Relaxed structures: P4/nmm PrOCl(001) on Pnma CsPbBr3(010)

4 cells of PrOCl(001) on 1 of CsPbBr3(010), with [010] along [001]; the film is strained by +3.6% and −2.4% in the plane and −0.4% along its normal. The learned potential PET-MAD placed the film on the substrate, for up to three pairs of terminations. DFT then relaxed up to 6 Å on each side of the interface, with the rest of the substrate held and the rest of the film rigid, and the same atoms of each slab alone.

The interface (24 Br, 24 Cl, 8 Cs, 24 O, 8 Pb and 24 Pr atoms), relaxed in r2SCAN+rVV10:
112
Lattice="7.9385 0 0 0 8.429 0 0 0 56" pbc="T T F"
Br 0.334 0.029 6.801
Br 3.622 4.257 6.805
Cs 7.91 3.66 7.088
Cs 4.011 7.874 7.088
Br 5.485 1.664 9.407
Br 6.424 5.88 9.41
Pb 3.96 4.213 9.728
Pb 0.011 8.424 9.724
Br 1.503 2.573 10.197
Br 2.468 6.785 10.197
Cs 3.791 0.582 12.759
Br 4.482 4.184 12.759
Cs 0.179 4.796 12.759
Br 7.426 8.398 12.759
Br 1.507 2.561 15.29
Br 2.463 6.776 15.29
Pb 0 0 15.699
Pb 3.969 4.215 15.699
Br 5.476 1.653 16.107
Br 6.432 5.868 16.107
Br 0.513 0.031 18.638
Cs 7.76 3.633 18.638
Br 3.457 4.245 18.638
Cs 4.148 7.847 18.638
Br 5.476 1.653 21.169
Br 6.432 5.868 21.169
Pb 0 0 21.577
Pb 3.969 4.215 21.577
Br 1.507 2.561 21.985
Br 2.463 6.776 21.985
Br 4.603 4.178 24.509
Br 7.312 8.391 24.511
Cs 3.734 0.553 24.587
Cs 0.243 4.765 24.594
Br 1.825 2.511 27.075
Br 2.164 6.726 27.072
Pb 7.882 0.238 27.416
Pb 4.043 4.453 27.417
Br 5.849 2.241 28.243
Br 6.084 6.452 28.245
Cl 3.833 0.129 30.315
Cl 0.153 0.186 30.299
Cl 0.164 4.344 30.315
Cl 3.843 4.4 30.3
Pr 5.971 2.27 31.597
Pr 5.965 6.484 31.597
Pr 1.997 2.27 31.686
Pr 2.001 6.484 31.686
O 5.978 0.162 32.762
O 5.959 4.377 32.762
O 1.986 0.162 32.872
O 4.005 2.277 32.857
O 7.933 2.261 32.867
O 2.012 4.377 32.872
O 4.004 6.476 32.867
O 7.931 6.492 32.857
Pr 4 0.163 34.016
Pr 7.934 0.161 34.046
Pr 4.003 4.376 34.046
Pr 7.936 4.378 34.016
Cl 1.999 2.269 35.361
Cl 5.968 2.269 35.361
Cl 1.999 6.484 35.361
Cl 5.968 6.484 35.361
Cl 0.015 0.163 37.1
Cl 3.984 0.163 37.1
Cl 0.015 4.378 37.1
Cl 3.984 4.378 37.1
Pr 1.999 2.271 38.426
Pr 5.968 2.271 38.426
Pr 1.999 6.486 38.426
Pr 5.968 6.486 38.426
O 1.999 0.163 39.601
O 5.968 0.163 39.601
O 0.014 2.271 39.635
O 3.984 2.271 39.635
O 1.999 4.378 39.601
O 5.968 4.378 39.601
O 0.014 6.485 39.635
O 3.984 6.485 39.635
Pr 0.015 0.163 40.809
Pr 3.984 0.163 40.809
Pr 0.015 4.378 40.809
Pr 3.984 4.378 40.809
Cl 1.999 2.269 42.135
Cl 5.968 2.269 42.135
Cl 1.999 6.484 42.135
Cl 5.968 6.484 42.135
Cl 0.015 0.163 43.875
Cl 3.984 0.163 43.875
Cl 0.015 4.378 43.875
Cl 3.984 4.378 43.875
Pr 1.999 2.272 45.243
Pr 5.968 2.272 45.243
Pr 1.999 6.486 45.243
Pr 5.968 6.486 45.243
O 2.002 0.165 46.446
O 5.971 0.165 46.446
O 2.002 4.38 46.446
O 5.971 4.38 46.446
O 0.018 2.272 46.47
O 3.987 2.272 46.47
O 0.018 6.487 46.47
O 3.987 6.487 46.47
Pr 0.014 0.164 47.678
Pr 3.983 0.164 47.678
Pr 0.014 4.378 47.678
Pr 3.983 4.378 47.678
Cl 1.997 2.272 49.095
Cl 5.966 2.272 49.095
Cl 1.997 6.487 49.095
Cl 5.966 6.487 49.095

The strained slab of P4/nmm PrOCl(001) alone (24 Cl, 24 O and 24 Pr atoms), relaxed in r2SCAN+rVV10:
72
Lattice="7.9385 0 0 0 8.429 0 0 0 32" pbc="T T F"
Cl 0.013 0.164 6.618
Cl 3.983 0.164 6.618
Cl 0.013 4.378 6.618
Cl 3.982 4.379 6.618
Pr 1.998 2.272 8.026
Pr 5.967 2.272 8.026
Pr 1.998 6.486 8.026
Pr 5.967 6.486 8.026
O 1.998 0.164 9.197
O 5.967 0.164 9.197
O 0.013 2.272 9.243
O 3.982 2.272 9.243
O 1.998 4.379 9.197
O 5.967 4.379 9.197
O 0.013 6.486 9.243
O 3.982 6.486 9.243
Pr 0.013 0.164 10.413
Pr 3.982 0.164 10.413
Pr 0.013 4.379 10.413
Pr 3.983 4.379 10.413
Cl 1.998 2.271 11.743
Cl 5.967 2.271 11.743
Cl 1.998 6.486 11.743
Cl 5.967 6.486 11.743
Cl 0.013 0.165 13.483
Cl 3.982 0.165 13.483
Cl 0.013 4.38 13.483
Cl 3.982 4.38 13.483
Pr 1.998 2.273 14.809
Pr 5.967 2.273 14.809
Pr 1.998 6.487 14.809
Pr 5.967 6.487 14.809
O 1.998 0.165 15.983
O 5.967 0.165 15.983
O 0.013 2.272 16.017
O 3.982 2.272 16.017
O 1.998 4.379 15.983
O 5.967 4.379 15.983
O 0.013 6.487 16.017
O 3.982 6.487 16.017
Pr 0.013 0.165 17.192
Pr 3.982 0.165 17.192
Pr 0.013 4.379 17.192
Pr 3.982 4.379 17.192
Cl 1.998 2.271 18.518
Cl 5.967 2.271 18.518
Cl 1.998 6.486 18.518
Cl 5.967 6.486 18.518
Cl 0.013 0.165 20.257
Cl 3.982 0.165 20.257
Cl 0.013 4.38 20.257
Cl 3.982 4.38 20.257
Pr 1.998 2.273 21.626
Pr 5.967 2.273 21.626
Pr 1.998 6.488 21.626
Pr 5.967 6.488 21.626
O 2.001 0.167 22.829
O 5.97 0.167 22.829
O 2.001 4.381 22.829
O 5.97 4.381 22.829
O 0.017 2.274 22.852
O 3.986 2.274 22.852
O 0.017 6.489 22.852
O 3.986 6.489 22.852
Pr 0.013 0.166 24.061
Pr 3.982 0.166 24.061
Pr 0.013 4.38 24.061
Pr 3.982 4.38 24.061
Cl 1.996 2.274 25.477
Cl 5.965 2.274 25.477
Cl 1.996 6.488 25.477
Cl 5.965 6.488 25.477

The interface (24 Br, 24 Cl, 8 Cs, 24 O, 8 Pb and 24 Pr atoms), relaxed in r2SCAN+rVV10:
112
Lattice="7.9385 0 0 0 8.429 0 0 0 56" pbc="T T F"
Br 1.505 2.503 6.926
Br 2.477 6.724 6.926
Pb 3.928 4.142 7.148
Pb 0.044 8.354 7.148
Br 5.606 1.722 7.707
Br 6.309 5.936 7.713
Br 0.515 0.004 9.974
Cs 7.768 3.653 10.025
Br 3.457 4.221 9.978
Cs 4.153 7.87 10.023
Br 5.476 1.653 12.571
Br 6.432 5.868 12.571
Pb 0 0 12.979
Pb 3.969 4.215 12.979
Br 1.507 2.561 13.387
Br 2.463 6.776 13.387
Cs 3.791 0.582 15.918
Br 4.482 4.184 15.918
Cs 0.179 4.796 15.918
Br 7.426 8.398 15.918
Br 1.507 2.561 18.449
Br 2.463 6.776 18.449
Pb 0 0 18.857
Pb 3.969 4.215 18.857
Br 5.476 1.653 19.265
Br 6.432 5.868 19.265
Br 0.513 0.031 21.796
Cs 7.76 3.633 21.796
Br 3.457 4.245 21.796
Cs 4.148 7.847 21.796
Br 5.512 1.669 24.341
Br 6.383 5.885 24.342
Pb 3.954 4.2 24.808
Pb -0.001 8.415 24.806
Br 1.524 2.51 25.02
Br 2.428 6.726 25.025
Cs 3.939 0.489 27.367
Cs 0.032 4.71 27.365
Br 4.114 4.139 27.78
Br 7.746 8.355 27.773
Cl 1.963 1.99 30.103
Cl 1.948 6.206 30.104
Cl 5.944 6.197 30.148
Cl 5.907 1.978 30.15
Pr 3.943 4.083 31.456
Pr 7.904 8.298 31.457
Pr 7.906 4.083 31.562
Pr 3.94 8.297 31.562
O 3.936 1.976 32.684
O 7.909 1.977 32.678
O 1.967 4.085 32.722
O 5.911 4.083 32.732
O 3.937 6.191 32.678
O 7.911 6.19 32.684
O 1.941 8.299 32.723
O 5.936 8.298 32.732
Pr 1.954 1.977 33.898
Pr 5.923 1.976 33.898
Pr 1.955 6.191 33.898
Pr 5.923 6.191 33.898
Cl 3.938 4.083 35.223
Cl 7.908 4.083 35.223
Cl 3.938 8.298 35.223
Cl 7.908 8.298 35.223
Cl 1.954 1.978 36.963
Cl 5.923 1.978 36.963
Cl 1.954 6.192 36.963
Cl 5.923 6.192 36.963
Pr 3.938 4.085 38.288
Pr 7.908 4.085 38.288
Pr 3.938 8.3 38.288
Pr 7.908 8.3 38.288
O 3.938 1.977 39.463
O 7.908 1.977 39.463
O 1.954 4.085 39.497
O 5.923 4.085 39.497
O 3.938 6.192 39.463
O 7.908 6.192 39.463
O 1.954 8.299 39.497
O 5.923 8.299 39.497
Pr 1.954 1.977 40.671
Pr 5.923 1.977 40.671
Pr 1.954 6.192 40.671
Pr 5.923 6.192 40.671
Cl 3.938 4.083 41.998
Cl 7.908 4.083 41.998
Cl 3.938 8.298 41.998
Cl 7.908 8.298 41.998
Cl 1.954 1.978 43.737
Cl 5.923 1.978 43.737
Cl 1.954 6.192 43.737
Cl 5.923 6.192 43.737
Pr 3.938 4.086 45.106
Pr 7.908 4.086 45.106
Pr 3.938 8.3 45.106
Pr 7.908 8.3 45.106
O 3.941 1.979 46.309
O 7.911 1.979 46.309
O 1.957 4.086 46.332
O 5.927 4.086 46.332
O 3.941 6.194 46.309
O 7.911 6.194 46.309
O 1.957 8.301 46.332
O 5.927 8.301 46.332
Pr 1.953 1.978 47.541
Pr 5.923 1.978 47.541
Pr 1.953 6.192 47.541
Pr 5.923 6.192 47.541
Cl 3.937 4.086 48.957
Cl 7.906 4.086 48.957
Cl 3.937 8.301 48.957
Cl 7.906 8.301 48.957
